Computed properties of Ag2HfCl6 (R-3)

Ag2HfCl6 was modelled from Ag2ZrCl6 (R-3; itself a constructed crystal) by replacing Zr by Hf.

How was it computed?
VASP relaxed the cell in r2SCAN+D3(BJ), with PBE PAW potentials (Cl, Ag, Hf_pv), a 450 eV cutoff, Gaussian smearing of 0.02 eV. That geometry also served for G0W0@r2SCAN (VASP).

Computing times, on virtual CPUs of a shared Intel Xeon server
Method | k-points | One run
r2SCAN+D3(BJ) (VASP) | 5×5×5 | not given
r2SCAN+D3(BJ) (GPAW) | 5×5×5 | 6.6 min on 2 CPUs
r2SCAN (GPAW) | 5×5×5 | 7.2 min on 2 CPUs
RS-DDH (VASP) | 3×3×3 | not given
HSE06+D3(BJ) (VASP) | 3×3×3 | not given
G0W0@r2SCAN (VASP) | 2×2×2 | not given
evGW@r2SCAN (VASP) | 2×2×2 | not given
One run is the wall time to compute the 9-atom cell from scratch, at fixed geometry with those k-points, plus any analysis of its bands, orbitals and charges, which differs between methods. One run of RS-DDH (VASP) leaves out the run for its permittivity. Semilocal runs correct the energies, forces and stresses of HSE06+D3(BJ) (VASP) for a coarse k-mesh, and a single run's time leaves them out.

The G0W0@r2SCAN gap is rough, as its basis and k-mesh aren't fully converged.

Where are the atoms?
The crystal is trigonal (R-3). Its primitive cell in POSCAR format:
Ag2HfCl6
1.0
3.2835 1.8957 5.7505
-3.2835 1.8957 5.7505
0 -3.7915 5.7505
Cl Hf Ag
6 1 2
Direct
0.2415 0.6389 0.8736
0.7585 0.3611 0.1264
0.6389 0.8736 0.2415
0.3611 0.1264 0.7585
0.8736 0.2415 0.6389
0.1264 0.7585 0.3611
0 0 0
0.7828 0.7828 0.7828
0.2172 0.2172 0.2172

What does the calculation predict?
Property | Method and value
Band gap (eV) | r2SCAN+D3(BJ) gives 3.44, G0W0@r2SCAN gives 5.22
Formation energy (eV/atom) | r2SCAN+D3(BJ) gives −1.490
Volume per atom (Å³) | r2SCAN+D3(BJ) gives 23.86
Bulk modulus (GPa) | r2SCAN+D3(BJ) gives 24

In r2SCAN+D3(BJ) the gap is indirect; the valence edge is mainly Ag d and Cl p; the conduction edge is mainly Hf d. evGW@r2SCAN tends to overestimate gaps. The self-consistent evGW@r2SCAN in the program VASP gives a band gap of 6.06 eV. Local-orbital LDA in the program SIESTA disagrees on the volume per atom, giving 21.93 Å³. BEEF-vdW in the program VASP has no result, as it relaxes the crystal to another structure.

What is known of its stability?
At 0 K, rev-vdW-DF2 in the program VASP finds no imaginary vibration at the zone centre.